Relaxed surfaces of RbK5Si6B18 (Cm)

Miller indices refer to the conventional cell with roughly a = 9.0 Å, b = 15.5 Å, c = 6.4 Å, beta = 117.9°. A slab's termination, or an adsorbate's site, needn't be the most stable one. Unless it was free, the lattice is the bulk crystal's, which may come from another functional.

A (001) slab (36 B, 10 K, 2 Rb and 12 Si atoms), relaxed in r2SCAN with the first 30 atoms held:
60
Lattice="8.9543 0 0 -4.4772 7.7541 0 0 0 25.6643" pbc="T T F"
B 7.925 0 10.72
B 0.502 0.894 10.712
B 5.001 1.702 10.691
B 3.451 2.596 10.691
B 4.991 3.476 10.699
B 0.514 4.278 10.699
B -1.026 5.158 10.691
B 0.524 6.052 10.691
B 4.98 6.86 10.712
Si 5.978 0 11.503
Si 1.488 2.594 11.502
Si 5.966 5.16 11.502
K -1.493 2.587 12.044
K 2.984 5.167 12.044
Rb 2.987 0 12.078
K 8.951 0 13.599
K 4.479 2.58 13.587
K 0.002 5.174 13.587
Si 5.968 0 14.128
Si 1.492 2.586 14.121
Si 5.97 5.168 14.121
B 2.463 0.887 14.942
B 6.95 1.697 14.925
B -0.464 2.594 14.917
B -2.001 3.479 14.918
B 2.476 4.275 14.918
B 4.013 5.16 14.917
B 2.473 6.057 14.925
B -2.014 6.867 14.942
B 4.009 0 14.95
K 5.961 0 7.566
K 1.496 2.577 7.565
K -2.981 5.177 7.565
Si 2.981 0 8.672
Si -1.491 2.582 8.694
Si 2.986 5.172 8.694
B 1.02 0 9.297
B 8.437 0.879 9.285
B 3.966 1.701 9.278
B 5.498 2.593 9.267
B 3.974 3.473 9.267
B -0.503 4.281 9.267
B 1.021 5.161 9.267
B -0.511 6.053 9.278
B 3.96 6.875 9.285
B -0.98 1.704 16.344
B 6.444 2.587 16.345
B -0.981 3.47 16.348
B 3.496 4.284 16.348
B 1.967 5.167 16.345
B 3.497 6.05 16.344
B 1.96 0 16.37
B 3.491 0.883 16.368
B -0.986 6.871 16.368
Si 8.948 0 16.947
Si 4.48 2.585 16.941
Si 0.003 5.169 16.941
K 1.491 2.585 18.048
K 5.969 5.169 18.048
Rb 5.97 0 18.387

A (010) slab (36 B, 10 K, 2 Rb and 12 Si atoms), relaxed in r2SCAN:
60
Lattice="6.378 0 0 -2.1879 7.9134 0 0 0 30.6119" pbc="T T F"
K 2.921 1.585 7.815
B 3.311 7.822 8.011
K 0.995 5.941 8.078
B 3.905 6.359 8.322
B -0.245 1.266 8.727
Si 3.999 4.364 8.653
B -1.497 7.653 8.654
Si -0.191 3.211 9.034
B 3.533 7.811 9.834
B 0.964 0.438 10.02
B 1.225 3.82 10.528
B 2.941 4.041 10.45
Rb -1.038 5.738 11.245
B 1.995 5.229 11.341
B 2.317 2.772 11.446
Si 2.253 7.31 11.388
Si 2.181 0.75 11.535
K 5.207 2.279 11.569
B 1.263 3.879 12.295
B 2.986 4.163 12.273
B 3.416 7.83 13.131
B 0.966 0.197 13.185
B -0.079 1.296 14.032
Si 0.118 3.405 14.012
Si 4.177 4.64 13.973
K 1.064 6.29 13.977
B 4.408 6.735 14.025
K 3.283 1.752 14.078
B 0.919 0.185 14.948
B 3.391 7.85 14.918
B 1.296 3.893 15.694
B 3.014 4.141 15.664
K -1 5.709 16.534
Si 2.082 0.684 16.639
K 5.347 2.333 16.635
B 2.313 2.779 16.587
B 2.016 5.252 16.58
Si 2.213 7.361 16.6
B 3.061 4.154 17.427
B 1.321 3.873 17.481
B 0.891 0.207 18.339
B 3.358 7.835 18.317
K 0.924 6.236 19.043
Si 4.276 4.707 19.077
Si 0.158 3.353 19.224
B 4.412 6.729 19.166
B -0.1 1.272 19.271
Rb 3.245 1.781 19.367
B 3.32 7.777 20.084
B 0.846 0.084 20.162
B 3.059 4.395 20.592
B 1.438 3.854 20.778
Si 1.904 7.167 21.578
B 1.85 5.223 21.885
Si 1.903 0.407 21.959
B 2.786 3.696 21.958
B 1.81 2.403 22.29
K 5.277 1.984 22.534
B 1.215 3.865 22.601
K -1.362 5.541 22.797

A (13-1) slab (54 B, 15 K, 3 Rb and 18 Si atoms), relaxed in r2SCAN with the first 30 atoms held:
90
Lattice="8.2103 0 0 -1.5558 12.0479 0 0 0 27.1788" pbc="T T F"
K 7.419 2.686 11.906
Rb 4.143 6.683 11.925
K 0.908 10.72 11.91
B 5.077 0.779 12.344
B 1.796 4.793 12.355
B 6.769 8.813 12.351
Si 1.749 1.416 12.965
Si 6.712 5.431 12.978
Si 3.448 9.46 12.979
B 3.733 0.835 13.451
B 1.575 3.468 13.46
B 0.455 4.843 13.472
B 6.559 7.492 13.469
B 5.433 8.882 13.468
B 3.291 11.503 13.462
B 6.195 0.541 13.7
B 5.069 1.923 13.71
B 2.914 4.547 13.721
B 1.796 5.935 13.713
B -0.316 8.585 13.715
B 6.777 9.962 13.713
Si 4.903 3.975 14.202
Si 1.654 7.996 14.2
Si 6.609 12.01 14.198
B 4.86 0.596 14.819
B 1.575 4.619 14.829
B 6.546 8.634 14.826
K 7.435 2.703 15.272
K 4.192 6.72 15.265
K 0.936 10.742 15.272
Rb 5.74 11.309 7.261
K 4.045 3.279 7.511
K 0.793 7.3 7.505
B 1.815 1.471 8.748
B 6.79 5.487 8.736
B 3.512 9.522 8.741
Si 3.36 6.05 8.947
Si 6.61 2.033 8.976
Si 0.098 10.062 8.98
B 1.501 0.034 9.52
B 0.344 1.464 9.518
B 6.458 4.052 9.515
B 5.315 5.474 9.495
B 3.196 8.081 9.499
B 2.04 9.495 9.52
B 2.979 1.119 9.829
B 1.71 2.682 9.828
B -0.263 5.124 9.813
B 6.663 6.698 9.819
B 4.674 9.147 9.82
B 3.402 10.729 9.817
Si 4.922 0.668 10.25
Si 1.671 4.675 10.249
Si 6.617 8.692 10.25
B 1.554 1.26 10.818
B 6.531 5.276 10.809
B 3.256 9.311 10.812
K 4.162 3.374 11.31
K 0.9 7.387 11.304
K 5.858 11.398 11.292
Rb 2.48 2.009 15.892
K -0.766 6.042 15.866
K 4.193 10.047 15.864
B 0.129 0.101 16.372
B 5.09 4.124 16.359
B 1.842 8.153 16.353
Si 5.002 0.703 16.925
Si 1.723 4.749 16.929
Si 6.688 8.745 16.924
B 1.677 6.735 17.348
B 0.421 8.294 17.347
B 6.921 0.225 17.365
B 4.991 2.698 17.356
B 3.673 4.325 17.355
B 6.622 10.73 17.361
B 0.167 1.323 17.676
B 6.312 3.954 17.664
B 5.176 5.357 17.659
B 3.054 7.944 17.651
B 1.898 9.377 17.654
B -0.221 11.936 17.676
Si 0.036 3.36 18.21
Si 5.004 7.376 18.192
Si 1.741 11.392 18.203
B 4.825 3.913 18.419
B 1.586 7.944 18.43
B 6.525 11.934 18.454
K 2.602 2.109 19.684
K -0.648 6.133 19.676
K 4.288 10.121 19.689

A (100) slab (54 B, 15 K, 3 Rb and 18 Si atoms), relaxed in r2SCAN with the first 30 atoms held:
90
Lattice="6.378 0 0 0 15.5081 0 0 0 27.1809" pbc="T T F"
K 3.08 2.58 11.917
K 3.088 7.754 11.907
K 3.08 12.929 11.917
B 0.064 7.754 12.347
B 0.04 2.596 12.364
B 0.04 12.912 12.364
Si 4.255 0 12.98
Si 4.249 5.168 12.984
Si 4.249 10.34 12.984
B 5.42 1.697 13.474
B 5.414 3.479 13.481
B 5.429 6.867 13.458
B 5.429 8.642 13.458
B 5.414 12.029 13.481
B 5.42 13.811 13.474
B 0.765 1.702 13.733
B 0.768 3.476 13.72
B 0.773 6.86 13.705
B 0.773 8.648 13.705
B 0.768 12.032 13.72
B 0.765 13.806 13.733
Si 1.94 0 14.216
Si 1.934 5.16 14.206
Si 1.934 10.348 14.206
B 6.133 2.594 14.839
B 6.16 7.754 14.82
B 6.133 12.914 14.839
K 3.112 2.587 15.274
Rb 3.143 7.754 15.261
K 3.112 12.921 15.274
K 0.859 0 7.485
K 0.834 5.17 7.513
K 0.834 10.338 7.513
B 4.381 0 8.739
B 4.335 5.179 8.755
B 4.335 10.33 8.755
Si 2.046 2.587 8.979
Si 2.033 7.754 8.985
Si 2.046 12.921 8.979
B 3.205 0.908 9.501
B 3.195 4.252 9.529
B 3.188 6.091 9.532
B 3.188 9.417 9.532
B 3.195 11.256 9.529
B 3.205 14.6 9.501
B 5.016 1.042 9.811
B 5.024 4.177 9.833
B 5.019 6.18 9.839
B 5.019 9.328 9.839
B 5.024 11.331 9.833
B 5.016 14.467 9.811
Si 6.242 2.606 10.257
Si 6.243 7.754 10.258
Si 6.242 12.902 10.257
B 4.039 0 10.804
B 4.003 5.171 10.831
B 4.003 10.337 10.831
Rb 0.999 0 11.3
K 0.983 5.172 11.315
K 0.983 10.336 11.315
K 5.214 0 15.88
K 5.215 5.175 15.88
K 5.215 10.334 15.88
B 2.191 0 16.36
B 2.174 5.156 16.374
B 2.174 10.352 16.374
Si 6.323 2.581 16.933
Si 6.334 7.754 16.935
Si 6.323 12.927 16.933
B 1.173 1.008 17.35
B 1.168 4.147 17.368
B 1.176 6.177 17.366
B 1.176 9.331 17.366
B 1.168 11.362 17.368
B 1.173 14.5 17.35
B 3.004 0.919 17.659
B 3.003 4.249 17.666
B 2.994 6.074 17.686
B 2.994 9.434 17.686
B 3.003 11.26 17.666
B 3.004 14.589 17.659
Si 4.154 2.583 18.205
Si 4.149 7.754 18.237
Si 4.154 12.925 18.205
B 1.855 0 18.427
B 1.841 5.154 18.446
B 1.841 10.355 18.446
K 5.356 5.167 19.677
K 5.356 10.341 19.677
Rb 5.378 0 19.906
